Relaxed surfaces of ZrMo2O8 (P-31c)

Miller indices refer to the conventional cell with roughly a = 10.4 Å, c = 12.1 Å. A slab's termination, or an adsorbate's site, needn't be the most stable one. Unless it was free, the lattice is the bulk crystal's, which may come from another functional.

A (0001) slab (12 Mo, 48 O and 6 Zr atoms), relaxed in r2SCAN+rVV10:
66
Lattice="10.1553 0 0 -5.0776 8.7947 0 0 0 27.7069" pbc="T T F"
O 1.083 2.931 7.667
O -3.081 6.391 7.667
O 1.997 8.267 7.667
Mo 1.544 2.932 9.28
Mo -3.311 5.991 9.28
Mo 1.766 8.666 9.28
O 5.945 1.428 9.371
O 3.342 2.932 9.371
O 5.946 4.435 9.371
O 8.452 0.023 10.069
O 0.872 1.464 10.069
O 0.872 4.4 10.068
O -1.703 5.84 10.068
O 5.909 7.308 10.069
O 0.831 7.35 10.068
Zr 5.078 2.932 10.502
Zr 0 0 11.256
Zr 0 5.863 11.258
O 4.207 1.425 11.676
O 6.818 2.931 11.676
O 4.208 4.439 11.676
O 1.738 0.014 12.413
O 9.274 1.498 12.413
O -0.881 4.364 12.412
O 1.738 5.85 12.412
O 4.221 7.282 12.413
O -0.858 7.375 12.412
Mo 3.489 0.18 12.741
Mo 8.255 2.931 12.741
Mo 3.489 5.683 12.741
O 6.464 0.529 13.307
O 2.304 2.932 13.307
O 6.465 5.334 13.307
O 3.691 0.529 14.4
O 7.852 2.932 14.4
O 3.69 5.334 14.4
Mo 6.666 0.18 14.966
Mo 1.901 2.931 14.966
Mo 6.666 5.683 14.966
O 8.417 0.014 15.294
O 0.881 1.498 15.294
O 0.881 4.364 15.295
O -1.738 5.85 15.295
O 5.934 7.282 15.294
O 0.858 7.375 15.295
O 5.948 1.425 16.031
O 3.337 2.931 16.031
O 5.948 4.439 16.031
Zr 0 5.863 16.449
Zr 0 0 16.45
Zr 5.078 2.932 17.205
O 1.704 0.023 17.638
O 9.283 1.464 17.638
O -0.872 4.4 17.639
O 1.703 5.84 17.639
O 4.246 7.308 17.638
O -0.831 7.35 17.639
O 4.21 1.428 18.336
O 6.813 2.932 18.336
O 4.21 4.435 18.336
Mo -1.544 2.932 18.427
Mo 3.311 5.991 18.427
Mo -1.766 8.666 18.427
O -1.083 2.931 20.04
O 3.081 6.391 20.04
O -1.997 8.267 20.04

A (0001) slab (24 Mo, 96 O and 12 Zr atoms), relaxed in r2SCAN+rVV10 with the first 72 atoms held:
132
Lattice="10.1553 0 0 -5.0776 8.7947 0 0 0 39.3694" pbc="T T F"
O 6.723 0.389 13.331
O 2.053 2.778 13.331
O 6.457 5.628 13.331
O 3.432 0.389 14.376
O 8.102 2.778 14.376
O 3.698 5.628 14.376
Mo 6.759 0.126 15.013
Mo 1.807 2.879 15.013
Mo 6.667 5.79 15.013
O 0.862 4.363 15.321
O -1.731 5.867 15.321
O 0.868 7.36 15.321
O 0.833 1.488 15.574
O -4.206 7.33 15.574
O 3.373 8.772 15.574
O 5.903 1.43 15.885
O 3.365 2.968 15.885
O 5.966 4.397 15.885
Zr 0 5.863 16.477
Zr 0 0 16.769
Zr 5.078 2.932 17.061
O -0.888 4.398 17.653
O 1.713 5.827 17.653
O -0.825 7.365 17.653
O 1.705 0.023 17.964
O 9.283 1.465 17.964
O 4.245 7.307 17.964
O 4.209 1.435 18.217
O 6.808 2.928 18.217
O 4.215 4.432 18.217
Mo -1.589 3.005 18.525
Mo 3.27 5.916 18.525
Mo -1.681 8.669 18.525
O 1.379 3.167 19.163
O -3.025 6.017 19.163
O 1.645 8.406 19.163
O -1.379 3.167 20.207
O 3.025 6.017 20.207
O -1.645 8.406 20.207
Mo 1.589 3.005 20.844
Mo -3.27 5.916 20.844
Mo 1.681 8.669 20.844
O 5.946 1.435 21.152
O 3.347 2.928 21.152
O 5.94 4.432 21.152
O 8.451 0.023 21.406
O 0.872 1.465 21.406
O 5.91 7.307 21.406
O 0.888 4.398 21.716
O -1.713 5.827 21.716
O 0.825 7.365 21.716
Zr 5.078 2.932 22.309
Zr 0 0 22.6
Zr 0 5.863 22.892
O 4.253 1.43 23.484
O 6.791 2.968 23.484
O 4.19 4.397 23.484
O -0.833 1.488 23.795
O 4.206 7.33 23.795
O -3.373 8.772 23.795
O -0.862 4.363 24.049
O 1.731 5.867 24.049
O -0.868 7.36 24.049
Mo 3.397 0.126 24.357
Mo 8.348 2.879 24.357
Mo 3.488 5.79 24.357
O 6.723 0.389 24.994
O 2.053 2.778 24.994
O 6.457 5.628 24.994
O 3.432 0.389 26.038
O 8.102 2.778 26.038
O 3.698 5.628 26.038
O 1.287 3.125 7.532
O -3.015 6.117 7.532
O 1.727 8.347 7.532
Mo 1.592 2.993 9.176
Mo -3.282 5.92 9.176
Mo 1.69 8.677 9.176
O 5.895 1.429 9.443
O 3.368 2.975 9.443
O 5.97 4.39 9.443
O 8.452 0.019 9.784
O 0.868 1.465 9.784
O 5.913 7.31 9.784
O 0.849 4.394 10.019
O -1.697 5.863 10.019
O 0.848 7.333 10.019
Zr 5.078 2.932 10.611
Zr 0 0 10.962
Zr 0 5.863 11.217
O 4.228 1.437 11.798
O 6.797 2.943 11.798
O 4.208 4.415 11.798
O -0.817 1.498 12.156
O 4.189 7.338 12.156
O -3.371 8.754 12.156
O -0.88 4.372 12.373
O 1.731 5.846 12.373
O -0.851 7.371 12.373
Mo 3.4 0.129 12.694
Mo 8.344 2.88 12.694
Mo 3.489 5.785 12.694
Mo 6.755 0.129 26.676
Mo 1.812 2.88 26.676
Mo 6.666 5.785 26.676
O 0.88 4.372 26.996
O -1.731 5.846 26.996
O 0.851 7.371 26.996
O 0.817 1.498 27.213
O -4.189 7.338 27.213
O 3.371 8.754 27.213
O 5.927 1.437 27.572
O 3.358 2.943 27.572
O 5.947 4.415 27.572
Zr 0 5.863 28.152
Zr 0 0 28.408
Zr 5.078 2.932 28.758
O -0.849 4.394 29.351
O 1.697 5.863 29.351
O -0.848 7.333 29.351
O 1.703 0.019 29.586
O 9.287 1.465 29.586
O 4.243 7.31 29.586
O 4.261 1.429 29.926
O 6.787 2.975 29.926
O 4.185 4.39 29.926
Mo -1.592 2.993 30.193
Mo 3.282 5.92 30.193
Mo -1.69 8.677 30.193
O -1.287 3.125 31.838
O 3.015 6.117 31.838
O -1.727 8.347 31.838

A (0001) slab (12 Mo, 48 O and 6 Zr atoms), relaxed in r2SCAN+D4:
66
Lattice="10.1553 0 0 -5.0776 8.7947 0 0 0 27.7069" pbc="T T F"
O 1.123 2.921 7.587
O -3.109 6.362 7.587
O 1.987 8.306 7.587
Mo 1.549 2.929 9.21
Mo -3.315 5.989 9.21
Mo 1.767 8.672 9.21
O 5.943 1.429 9.344
O 3.343 2.933 9.344
O 5.946 4.433 9.344
O 8.455 0.018 9.992
O 0.866 1.464 9.992
O 0.858 4.395 9.982
O -1.7 5.854 9.982
O 0.842 7.34 9.982
O 5.912 7.313 9.992
Zr 5.078 2.932 10.478
Zr 0 0 11.184
Zr 0 5.863 11.178
O 4.211 1.435 11.667
O 6.807 2.929 11.667
O 4.215 4.431 11.667
O 1.737 0.013 12.343
O 9.275 1.497 12.343
O -0.882 4.369 12.337
O 1.735 5.846 12.337
O 4.221 7.284 12.343
O -0.853 7.375 12.337
Mo 3.483 0.168 12.699
Mo 8.268 2.933 12.699
Mo 3.482 5.694 12.699
O 6.485 0.489 13.344
O 2.258 2.934 13.344
O 6.489 5.372 13.344
O 3.67 0.489 14.362
O 7.897 2.934 14.362
O 3.666 5.372 14.362
Mo 6.672 0.168 15.008
Mo 1.887 2.933 15.008
Mo 6.674 5.694 15.008
O 8.418 0.013 15.364
O 0.88 1.497 15.364
O 0.882 4.369 15.37
O -1.735 5.846 15.37
O 5.935 7.284 15.364
O 0.853 7.375 15.37
O 5.945 1.435 16.04
O 3.348 2.929 16.04
O 5.94 4.431 16.04
Zr 0 0 16.523
Zr 0 5.863 16.529
Zr 5.078 2.932 17.229
O 1.7 0.018 17.715
O 9.289 1.464 17.715
O -0.858 4.395 17.725
O 1.7 5.854 17.725
O -0.842 7.34 17.725
O 4.243 7.313 17.715
O 4.212 1.429 18.362
O 6.812 2.933 18.362
O 4.209 4.433 18.362
Mo -1.549 2.929 18.497
Mo 3.315 5.989 18.497
Mo -1.767 8.672 18.497
O -1.123 2.921 20.12
O 3.109 6.362 20.12
O -1.987 8.306 20.12

A (2-1-12) slab (36 Mo, 144 O and 18 Zr atoms), relaxed in r2SCAN+D4:
198
Lattice="15.4643 0 0 0 17.5894 0 0 0 26.5723" pbc="T T F"
O 3.696 11.732 7.566
O 11.428 14.652 7.566
O 13.025 11.88 8.138
O 5.293 14.504 8.138
O 12.125 2.918 8.172
O 4.393 5.876 8.172
O 12.247 8.817 8.232
O 4.515 17.568 8.232
O 4.981 9.094 8.556
O 12.713 17.29 8.556
O 14.866 1.422 9.119
O 2.167 1.465 9.126
O 4.776 2.777 9.073
O 12.508 6.017 9.073
O 9.899 7.33 9.126
O 7.134 7.373 9.119
O 2.171 4.371 9.163
O 7.114 4.39 9.152
O 9.904 4.424 9.163
O 14.846 4.405 9.152
O 15.089 10.248 9.228
O 7.498 10.295 9.227
Mo 3.42 11.701 9.228
Mo 11.153 14.683 9.228
O 7.357 16.136 9.228
O 15.23 16.089 9.227
O 7.552 13.2 9.252
O 15.284 13.184 9.252
O 7.269 1.432 9.36
Mo 11.019 2.998 9.435
Mo 3.287 5.796 9.435
O 15.002 7.363 9.36
Mo 14.158 11.786 9.373
Mo 6.426 14.598 9.373
Mo 3.366 0.116 9.453
O 10.056 1.447 9.465
Zr 0.8 2.917 9.502
Zr 8.532 5.878 9.502
O 2.324 7.348 9.465
Mo 11.099 8.679 9.453
Mo 6.351 8.946 9.525
Mo 14.083 17.438 9.525
O 10.214 10.263 9.566
O 2.482 16.121 9.566
O 2.379 10.232 9.679
O 10.274 13.129 9.714
O 2.542 13.255 9.714
O 10.111 16.152 9.679
Mo 6.314 2.892 9.767
Mo 14.046 5.903 9.767
Zr 0.992 8.822 9.897
Zr 8.859 11.741 9.937
Zr 1.126 14.644 9.937
Zr 8.724 17.563 9.897
O 4.925 11.65 10.058
O 12.657 14.735 10.058
O 11.927 3.152 10.936
O 4.195 5.642 10.936
O 4.193 0.331 10.995
O 11.925 8.464 10.995
O 13.311 11.775 10.959
O 5.579 14.609 10.959
O 5.886 8.862 11.262
O 13.618 17.522 11.262
O 0.636 2.99 11.458
O 6.128 2.974 11.543
O 8.369 5.805 11.458
O 13.86 5.821 11.543
O 8.426 0.085 11.835
O 0.694 8.71 11.835
O 8.443 11.676 11.859
O 0.711 14.708 11.859
O 9.514 3.191 12.076
O 1.782 5.604 12.076
O 1.753 0.508 12.152
O 9.485 8.287 12.152
O 1.513 11.562 12.391
O 9.246 14.822 12.391
O 11.391 10.385 12.742
O 3.659 15.999 12.742
O 3.805 13.098 12.817
O 11.537 13.287 12.817
O 11.714 1.406 12.927
O 3.982 7.389 12.927
Mo 3.158 0.097 13.029
Mo 10.921 3.01 13.018
Mo 3.189 5.784 13.018
Mo 10.89 8.698 13.029
O 3.996 10.272 13.022
Zr 12.97 11.729 12.988
Zr 5.238 14.655 12.988
O 11.728 16.112 13.022
Mo 0.267 2.862 13.242
O 4.19 4.315 13.243
O 11.922 4.479 13.243
Mo 7.999 5.932 13.242
O 14.274 10.176 13.206
O 6.542 16.208 13.206
Zr 13.193 0 13.286
Zr 5.461 8.795 13.286
Mo 2.923 11.657 13.33
O 14.464 13.11 13.329
O 6.732 13.274 13.329
Mo 10.655 14.727 13.33
O 4.38 1.381 13.367
O 12.112 7.414 13.367
O 14.659 1.477 13.55
O 6.926 7.317 13.55
Mo 0.032 8.891 13.544
Mo 7.764 17.493 13.544
Zr 5.684 2.934 13.584
Zr 13.416 5.86 13.584
O 6.94 10.201 13.645
Mo 7.733 11.805 13.554
Mo 0.001 14.579 13.554
O 14.672 16.183 13.645
O 7.263 1.59 13.83
O 14.849 4.303 13.756
O 7.117 4.492 13.756
O 14.995 7.205 13.83
O 1.676 2.767 14.181
O 9.409 6.028 14.181
O 1.437 9.302 14.42
O 9.169 17.082 14.42
O 9.14 11.986 14.496
O 1.408 14.399 14.496
O 10.211 2.881 14.714
O 2.479 5.913 14.714
O 10.228 8.88 14.737
O 2.496 17.504 14.737
O 12.526 11.768 15.029
O 4.794 14.616 15.029
O 2.553 11.785 15.114
O 10.285 14.599 15.114
O 12.768 0.067 15.31
O 5.036 8.728 15.31
O 5.343 2.98 15.613
O 13.075 5.815 15.613
O 14.461 9.126 15.578
O 6.727 11.947 15.636
O 14.459 14.437 15.636
O 6.729 17.258 15.578
O 13.729 2.855 16.514
O 5.997 5.94 16.514
Zr 9.796 2.946 16.635
Zr 2.063 5.849 16.635
Zr 2.197 0.027 16.676
Zr 9.93 8.768 16.676
Mo 12.34 11.686 16.806
Mo 4.608 14.698 16.806
O 0.811 1.438 16.894
O 8.38 4.334 16.858
O 0.648 4.461 16.858
O 8.543 7.357 16.894
Mo 12.304 0.151 17.047
O 8.44 1.468 17.007
O 0.708 7.326 17.007
Mo 4.571 8.643 17.047
Mo 15.288 8.911 17.119
O 8.598 10.242 17.107
Zr 2.39 11.712 17.07
Mo 7.635 11.793 17.138
Mo 15.367 14.591 17.138
Zr 10.122 14.672 17.07
O 0.865 16.142 17.107
Mo 7.555 17.473 17.119
Mo 4.496 2.991 17.199
Mo 12.228 5.804 17.199
O 11.385 10.227 17.212
O 3.652 16.158 17.212
O 3.565 1.453 17.344
O 11.156 1.5 17.345
Mo 15.234 2.906 17.344
O 3.37 4.39 17.321
O 11.102 4.405 17.321
Mo 7.501 5.889 17.344
O 3.424 7.294 17.345
O 11.297 7.341 17.344
O 1.023 10.259 17.447
O 1.018 13.166 17.409
O 3.808 13.2 17.42
O 8.75 13.219 17.409
O 11.54 13.185 17.42
O 8.755 16.125 17.447
O 3.788 10.216 17.454
O 13.879 11.572 17.5
O 6.146 14.812 17.5
O 11.52 16.168 17.454
O 13.673 0.3 18.016
O 5.941 8.495 18.016
O 6.407 0.022 18.341
O 14.139 8.773 18.341
O 5.629 3.086 18.434
O 13.361 5.709 18.434
O 6.529 11.713 18.4
O 14.261 14.671 18.4
O 14.958 2.937 19.006
O 7.226 5.857 19.006

A (11-20) slab (36 Mo, 144 O and 18 Zr atoms), relaxed in r2SCAN+D4 with the first 102 atoms held:
198
Lattice="11.6625 0 0 0 17.5894 0 0 0 31.9013" pbc="T T F"
O 2.393 3.167 12.252
O 8.225 14.423 12.252
Mo 4.075 3.005 12.462
O 2.393 8.406 12.518
O 8.225 9.184 12.518
Mo 9.906 14.585 12.462
O 1.195 0.023 12.578
O 0.884 5.827 12.586
O 7.28 5.867 12.604
Mo 4.075 8.669 12.554
Mo 9.906 8.92 12.554
O 1.448 11.723 12.604
O 6.715 11.763 12.586
O 7.026 17.567 12.578
Mo 9.906 2.879 12.68
Mo 4.075 14.711 12.68
O 8.225 2.778 12.926
O 2.393 14.811 12.926
O 3.438 6.017 13.898
O 9.269 11.573 13.898
Mo 1.756 5.916 14.143
Mo 7.588 11.673 14.143
O 4.383 2.928 14.22
O 10.778 2.968 14.238
O 4.637 8.817 14.246
O 10.468 8.772 14.246
O 4.947 14.622 14.238
O 10.214 14.661 14.22
Mo 7.588 0.126 14.27
O 9.269 0.389 14.305
O 3.438 17.201 14.305
Mo 1.756 17.464 14.27
Mo 7.588 5.79 14.361
Mo 1.756 11.799 14.361
O 9.269 5.628 14.571
O 3.438 11.962 14.571
O 1.448 1.435 15.082
O 6.715 1.43 15.126
O 1.448 4.432 15.088
O 6.715 4.397 15.063
O 1.195 7.307 15.118
O 7.026 7.33 15.079
O 1.195 10.26 15.079
O 7.026 10.282 15.118
O 0.884 13.192 15.063
O 7.28 13.157 15.088
O 0.884 16.159 15.126
O 7.28 16.155 15.082
Zr 0.292 2.932 15.951
Zr 5.54 2.932 15.951
Zr 0 8.795 15.951
Zr 5.831 8.795 15.951
Zr 6.123 14.658 15.951
Zr 11.371 14.658 15.951
O 4.383 1.435 16.819
O 10.778 1.43 16.776
O 4.383 4.432 16.813
O 10.778 4.397 16.839
O 4.637 7.307 16.783
O 10.468 7.33 16.823
O 4.637 10.26 16.823
O 10.468 10.282 16.783
O 4.947 13.192 16.839
O 10.214 13.157 16.813
O 4.947 16.159 16.776
O 10.214 16.155 16.819
O 8.225 5.628 17.33
O 2.393 11.962 17.33
Mo 9.906 5.79 17.54
Mo 4.075 11.799 17.54
Mo 9.906 0.126 17.632
O 8.225 0.389 17.596
O 2.393 17.201 17.596
Mo 4.075 17.464 17.632
O 1.448 2.928 17.681
O 6.715 2.968 17.664
O 1.195 8.817 17.655
O 7.026 8.772 17.655
O 0.884 14.622 17.664
O 7.28 14.661 17.681
Mo 4.075 5.916 17.758
Mo 9.906 11.673 17.758
O 2.393 6.017 18.004
O 8.225 11.573 18.004
O 9.269 2.778 18.975
O 3.438 14.811 18.975
Mo 7.588 2.879 19.221
Mo 1.756 14.711 19.221
O 4.637 0.023 19.324
O 4.947 5.827 19.315
O 10.214 5.867 19.298
Mo 1.756 8.669 19.347
Mo 7.588 8.92 19.347
O 4.383 11.723 19.298
O 10.778 11.763 19.315
O 10.468 17.567 19.324
Mo 1.756 3.005 19.439
O 3.438 8.406 19.383
O 9.269 9.184 19.383
Mo 7.588 14.585 19.439
O 3.438 3.167 19.649
O 9.269 14.423 19.649
O 7.306 2.874 7.338
O 1.474 14.715 7.338
O 1.636 8.648 7.498
O 7.468 8.941 7.498
O 1.545 2.977 7.554
O 7.376 14.612 7.554
Mo 7.478 2.842 9.011
Mo 1.646 14.748 9.011
Mo 1.689 3.012 9.228
Mo 1.704 8.64 9.179
Mo 7.535 8.95 9.179
Mo 7.52 14.577 9.228
O 9.133 2.652 9.377
O 3.302 14.937 9.377
O 3.357 3.148 9.595
O 3.325 8.339 9.639
O 9.156 9.25 9.639
O 9.189 14.442 9.595
O 6.539 1.411 9.736
O 0.708 16.178 9.736
O 6.891 4.439 9.756
O 0.591 7.308 9.837
O 7.023 7.29 9.829
O 1.192 10.299 9.829
O 6.423 10.281 9.837
O 1.06 13.15 9.756
O 0.989 1.435 9.913
O 0.722 4.465 9.87
O 6.553 13.124 9.87
O 6.82 16.155 9.913
Zr 0.057 0.02 10.928
Zr 6.181 5.869 10.922
Zr 11.463 5.857 10.923
Zr 0.35 11.72 10.922
Zr 5.632 11.732 10.923
Zr 5.888 17.569 10.928
O 10.421 1.454 11.737
O 10.19 4.372 11.739
O 4.935 7.332 11.744
O 10.766 10.258 11.744
O 4.359 13.218 11.739
O 4.59 16.135 11.737
O 4.598 1.438 11.775
O 4.911 4.423 11.768
O 10.198 7.339 11.77
O 4.367 10.251 11.77
O 10.742 13.167 11.768
O 10.429 16.152 11.775
O 1.233 1.438 20.126
O 0.921 4.423 20.133
O 7.296 7.339 20.131
O 1.464 10.251 20.131
O 6.752 13.167 20.133
O 7.064 16.152 20.126
O 7.073 1.454 20.164
O 7.304 4.372 20.162
O 0.897 7.332 20.157
O 6.728 10.258 20.157
O 1.472 13.218 20.162
O 1.241 16.135 20.164
Zr 5.774 0.02 20.973
Zr 6.03 5.857 20.979
Zr 11.313 5.869 20.979
Zr 0.199 11.732 20.979
Zr 5.482 11.72 20.979
Zr 11.605 17.569 20.973
O 4.842 1.435 21.988
O 5.109 4.465 22.032
O 10.941 13.124 22.032
O 10.673 16.155 21.988
O 10.603 4.439 22.145
O 5.24 7.308 22.065
O 10.471 7.29 22.072
O 4.64 10.299 22.072
O 11.071 10.281 22.065
O 4.771 13.15 22.145
O 10.955 1.411 22.165
O 5.124 16.178 22.165
O 2.474 3.148 22.306
O 2.506 8.339 22.262
O 8.338 9.25 22.262
O 8.305 14.442 22.306
O 8.36 2.652 22.524
O 2.529 14.937 22.524
Mo 4.143 3.012 22.673
Mo 4.127 8.64 22.722
Mo 9.958 8.95 22.722
Mo 9.974 14.577 22.673
Mo 10.016 2.842 22.89
Mo 4.185 14.748 22.89
O 4.286 2.977 24.347
O 10.117 14.612 24.347
O 4.195 8.648 24.403
O 10.026 8.941 24.403
O 10.188 2.874 24.564
O 4.357 14.715 24.564

A (11-22) slab (36 Mo, 144 O and 18 Zr atoms), relaxed in r2SCAN+D4:
198
Lattice="15.4643 0 0 0 17.5894 0 0 0 30.2702" pbc="T T F"
O 7.331 2.854 7.332
O 15.063 5.94 7.332
O 6.465 8.843 7.579
O 14.197 17.541 7.579
O 14.012 11.767 7.767
O 6.28 14.617 7.767
O 4.902 2.695 8.573
O 12.634 6.1 8.573
Mo 6.566 2.828 8.831
Mo 14.298 5.967 8.831
O 4.16 9.215 8.966
O 11.892 17.169 8.966
Mo 5.809 8.884 9.126
O 11.637 11.847 9.058
O 3.905 14.537 9.058
Mo 13.541 17.5 9.126
Mo 13.308 11.764 9.292
Mo 5.576 14.62 9.292
O 7.159 1.364 9.84
O 6.934 4.406 9.777
O 14.666 4.388 9.777
O 14.891 7.43 9.84
O 13.836 1.589 9.932
O 6.104 7.206 9.932
O 6.671 10.242 10.091
O 13.827 10.152 10.126
O 14.403 16.142 10.091
O 6.095 16.232 10.126
O 6.236 13.11 10.197
O 13.968 13.274 10.197
Zr 14.661 2.928 11.081
Zr 6.929 5.867 11.081
Zr 14.788 8.846 11.2
Zr 7.056 17.539 11.2
Zr 7.019 11.726 11.34
Zr 14.751 14.658 11.34
O 1.216 2.781 11.356
O 8.948 6.014 11.356
O 1.356 9.057 11.489
O 9.088 17.327 11.489
O 9.056 11.828 11.559
O 1.323 14.557 11.559
O 4.029 2.92 11.763
O 11.761 5.875 11.763
O 11.915 0.002 11.882
O 4.182 8.793 11.882
O 11.921 11.722 11.898
O 4.189 14.662 11.898
O 6.383 1.4 12.542
O 14.096 4.341 12.529
O 6.364 4.454 12.529
O 14.115 7.395 12.542
O 14.457 1.421 12.644
Mo 2.543 2.872 12.576
Mo 10.275 5.923 12.576
O 6.725 7.374 12.644
Mo 2.693 8.883 12.686
Mo 10.444 11.769 12.725
Mo 2.712 14.615 12.725
Mo 10.425 17.502 12.686
O 14.59 10.28 12.809
O 6.501 10.354 12.838
O 14.233 16.03 12.838
O 6.858 16.104 12.809
O 6.745 13.169 12.902
O 14.477 13.215 12.902
Mo 6.331 2.934 13.493
O 2.318 4.362 13.538
O 10.05 4.433 13.538
Mo 14.063 5.861 13.493
O 2.458 1.42 13.61
O 10.116 1.425 13.587
O 2.384 7.37 13.587
O 10.19 7.375 13.61
Mo 14.266 0.013 13.711
Mo 6.534 8.782 13.711
O 10.261 10.294 13.705
O 2.529 16.091 13.705
O 2.678 10.303 13.771
O 2.671 13.169 13.767
O 10.403 13.215 13.767
O 10.41 16.081 13.771
Mo 14.451 11.711 13.855
Mo 6.719 14.673 13.855
O 4.984 2.939 14.526
O 7.801 2.93 14.508
O 0.069 5.865 14.508
O 12.716 5.855 14.526
O 12.87 0.172 14.676
O 5.137 8.622 14.676
O 7.975 8.839 14.783
O 13.021 11.641 14.78
O 5.288 14.743 14.78
O 0.243 17.545 14.783
Zr 9.844 2.942 14.996
Zr 2.111 5.853 14.996
O 0.423 11.762 14.952
O 8.155 14.622 14.952
Zr 2.271 0 15.135
Zr 10.003 8.795 15.135
O 11.851 2.968 15.318
O 4.119 5.827 15.318
Zr 2.431 11.736 15.275
Zr 10.163 14.648 15.275
O 4.299 0.045 15.487
O 14.718 2.846 15.49
O 6.986 5.949 15.49
O 12.031 8.75 15.487
O 14.869 8.967 15.594
O 7.137 17.417 15.594
O 7.29 11.734 15.744
O 15.022 14.65 15.744
O 4.473 11.725 15.762
O 12.205 14.659 15.762
Mo 13.287 2.917 16.415
Mo 5.555 5.878 16.415
O 9.596 1.509 16.499
O 1.871 4.421 16.503
O 9.604 4.374 16.503
O 1.864 7.286 16.499
O 2.013 1.499 16.565
O 9.746 7.296 16.565
Mo 13.473 8.808 16.559
Mo 5.741 17.577 16.559
O 2.158 10.22 16.683
O 9.816 10.215 16.66
O 2.224 13.228 16.733
O 9.956 13.156 16.733
O 2.084 16.169 16.66
O 9.891 16.164 16.683
Mo 5.943 11.729 16.778
Mo 13.675 14.656 16.778
O 5.773 1.56 17.433
O 5.529 4.374 17.368
O 13.261 4.42 17.368
O 13.505 7.235 17.433
O 13.149 1.486 17.461
Mo 1.83 2.974 17.546
Mo 9.562 5.82 17.546
O 5.417 7.309 17.461
Mo 9.582 0.088 17.584
Mo 1.849 8.707 17.584
O 13.281 10.216 17.626
O 5.549 16.169 17.626
O 5.892 10.195 17.728
Mo 9.731 11.667 17.694
O 13.643 13.136 17.742
O 5.91 13.249 17.742
Mo 1.999 14.718 17.694
O 13.624 16.19 17.728
O 0.353 2.927 18.373
O 8.085 5.867 18.373
O 0.36 8.797 18.388
O 8.092 17.588 18.388
O 8.246 11.715 18.507
O 0.514 14.669 18.507
O 3.219 3.033 18.711
O 10.951 5.762 18.711
O 10.918 0.262 18.781
O 3.186 8.532 18.781
Zr 5.256 2.931 18.931
Zr 12.988 5.864 18.931
O 11.058 11.575 18.914
O 3.326 14.809 18.914
Zr 12.951 0.051 19.07
Zr 5.219 8.744 19.07
Zr 13.077 11.722 19.189
Zr 5.345 14.662 19.189
O 13.912 1.357 20.144
O 6.038 4.315 20.073
O 13.771 4.479 20.073
O 6.18 7.437 20.144
O 5.604 1.447 20.179
O 13.336 7.347 20.179
O 13.903 10.384 20.338
O 6.17 16.001 20.338
O 5.116 10.159 20.43
O 12.848 16.225 20.43
O 5.34 13.201 20.493
O 13.073 13.183 20.493
Mo 14.431 2.969 20.978
Mo 6.699 5.826 20.978
Mo 6.465 0.089 21.144
Mo 14.197 8.706 21.144
O 0.637 3.052 21.212
O 8.37 5.742 21.212
O 8.114 0.42 21.304
O 0.382 8.374 21.304
Mo 5.709 11.622 21.439
Mo 13.441 14.762 21.439
O 7.373 11.489 21.697
O 15.105 14.895 21.697
O 13.726 2.972 22.503
O 5.994 5.823 22.503
O 5.809 0.048 22.691
O 13.542 8.747 22.691
O 4.943 11.649 22.938
O 12.676 14.735 22.938
